Relaxed structures: Imm2 Cu2SnTe3(010) on P-43m Cu3VS4(110)

3 cells of Cu2SnTe3(010) on 2 of Cu3VS4(110), with [10-1] along [1-10]; the film is strained by +2.1% and +0.3% in the plane and −0.9% along its normal. The learned potential PET-MAD placed the film on the substrate, for up to three pairs of terminations. DFT then relaxed up to 6 Å on each side of the interface, with the rest of the substrate held and the rest of the film rigid, and the same atoms of each slab alone.

The interface (48 Cu, 48 S, 6 Sn, 18 Te and 12 V atoms), relaxed in r2SCAN+rVV10:
132
Lattice="0 7.5549 0 -10.6843 0 0 0 0 50.4" pbc="T T F"
S -6.729 0.12 7.615
S -1.387 0.12 7.615
Cu -7.782 1.986 7.977
Cu -2.44 1.986 7.977
Cu -5.342 0.023 9.426
Cu 0 0.023 9.426
S -9.258 5.793 9.387
S -3.916 5.793 9.387
V -8.016 7.538 9.422
V -2.674 7.538 9.422
S -9.322 1.861 9.51
S -3.98 1.861 9.51
S -6.744 7.523 11.227
S -1.402 7.523 11.227
Cu -8.056 5.657 11.315
Cu -2.714 5.657 11.315
Cu -7.989 1.869 11.353
Cu -2.647 1.869 11.353
S -6.742 3.78 11.431
S -1.4 3.78 11.431
S -9.287 1.975 13.23
S -3.945 1.975 13.23
V -8.013 3.777 13.23
Cu -5.342 3.777 13.23
V -2.671 3.777 13.23
Cu 0 3.777 13.23
S -9.287 5.58 13.23
S -3.945 5.58 13.23
S -6.739 3.777 15.032
S -1.397 3.777 15.032
Cu -8.013 1.889 15.119
Cu -2.671 1.889 15.119
Cu -8.013 5.666 15.119
Cu -2.671 5.666 15.119
S -6.739 0 15.206
S -1.397 0 15.206
V -8.013 0 17.008
Cu -5.342 0 17.008
V -2.671 0 17.008
Cu 0 0 17.008
S -9.287 1.802 17.008
S -3.945 1.802 17.008
S -9.287 5.753 17.008
S -3.945 5.753 17.008
S -6.739 0 18.81
S -1.397 0 18.81
Cu -8.013 1.889 18.897
Cu -2.671 1.889 18.897
Cu -8.013 5.666 18.897
Cu -2.671 5.666 18.897
S -6.739 3.777 18.983
S -1.397 3.777 18.983
S -9.287 1.975 20.785
S -3.945 1.975 20.785
V -8.013 3.777 20.785
Cu -5.342 3.777 20.785
V -2.671 3.777 20.785
Cu 0 3.777 20.785
S -9.287 5.58 20.785
S -3.945 5.58 20.785
S -6.739 3.777 22.587
S -1.397 3.777 22.587
Cu -8.013 1.889 22.674
Cu -2.671 1.889 22.674
Cu -8.013 5.666 22.674
Cu -2.671 5.666 22.674
S -6.739 0 22.761
S -1.397 0 22.761
S -9.321 1.736 24.517
S -3.965 5.822 24.534
Cu -5.343 0.083 24.567
V -2.668 0.056 24.559
S -3.917 1.871 24.583
S -9.248 5.689 24.62
Cu -10.681 7.466 24.558
V -8.011 7.51 24.568
S -1.388 0.06 26.356
Cu -8.127 1.824 26.4
Cu -2.537 2.027 26.443
Cu -2.741 5.771 26.418
S -6.742 7.539 26.367
S -6.721 3.624 26.512
S -1.343 3.982 26.539
Cu -7.897 5.586 26.533
S -9.442 1.969 28.238
S -4.158 5.66 28.202
Cu -5.266 3.611 28.284
V -2.645 4.023 28.326
S -3.636 2.085 28.418
V -7.92 3.475 28.367
Cu -10.595 3.974 28.354
S -8.88 5.466 28.634
Cu -2.822 6.284 29.88
S -6.542 2.99 30.063
S -1.43 4.547 30.062
Cu -7.609 4.914 30.43
Te -2.979 0.9 31.309
Cu -5.534 1.542 31.554
Cu -1.717 3.161 31.873
Te -9.823 3.367 31.902
Te -6.488 6.567 31.903
Cu -8.828 5.635 32.436
Sn -2.092 7.392 33.811
Te -2.637 4.536 33.893
Te -6.124 2.192 33.992
Sn -5.491 4.98 33.992
Te -9.927 7.126 34.094
Sn -8.965 2.261 34.199
Cu -1.878 3.476 36.136
Cu -5.377 0.993 36.168
Te -2.819 1.075 36.234
Cu -8.961 5.97 36.207
Te -6.402 6.193 36.316
Te -9.989 3.631 36.361
Te -6.397 2.373 38.075
Te -2.836 4.892 38.075
Te -9.958 7.41 38.075
Cu -8.965 2.227 38.196
Cu -5.404 4.745 38.196
Cu -1.842 7.264 38.196
Te -2.668 0.861 40.363
Sn -5.514 1.107 40.398
Te -9.79 3.379 40.363
Sn -1.953 3.625 40.398
Te -6.229 5.897 40.363
Sn -9.076 6.144 40.398
Cu -8.709 1.839 42.045
Cu -5.147 4.357 42.045
Cu -1.586 6.875 42.045
Te -6.32 2.241 42.76
Te -2.759 4.76 42.76
Te -9.882 7.278 42.76

The strained slab of Imm2 Cu2SnTe3(010) alone (12 Cu, 6 Sn and 18 Te atoms), relaxed in r2SCAN+rVV10:
36
Lattice="0 7.5549 0 -10.6843 0 0 0 0 25.6" pbc="T T F"
Te -2.74 1.009 7.252
Te -9.863 3.527 7.252
Te -6.302 6.046 7.252
Cu -5.114 0.589 7.966
Cu -1.552 3.106 7.966
Cu -8.675 5.625 7.966
Te -6.205 2.119 9.633
Sn -9.055 2.374 9.606
Te -2.643 4.637 9.632
Sn -5.494 4.892 9.605
Te -9.766 7.156 9.633
Sn -1.932 7.41 9.605
Cu -5.386 0.967 11.793
Cu -1.825 3.486 11.792
Cu -8.948 6.003 11.793
Te -2.821 1.117 11.92
Te -9.944 3.635 11.92
Te -6.382 6.154 11.92
Te -6.383 2.37 13.697
Te -2.822 4.889 13.697
Te -9.944 7.407 13.697
Cu -8.951 2.224 13.819
Cu -5.39 4.742 13.819
Cu -1.828 7.261 13.819
Te -2.654 0.857 15.986
Sn -5.5 1.104 16.02
Te -9.776 3.376 15.986
Sn -1.939 3.622 16.02
Te -6.215 5.894 15.986
Sn -9.062 6.141 16.02
Cu -8.694 1.835 17.668
Cu -5.133 4.354 17.668
Cu -1.572 6.872 17.668
Te -6.306 2.238 18.382
Te -2.745 4.756 18.382
Te -9.867 7.275 18.382
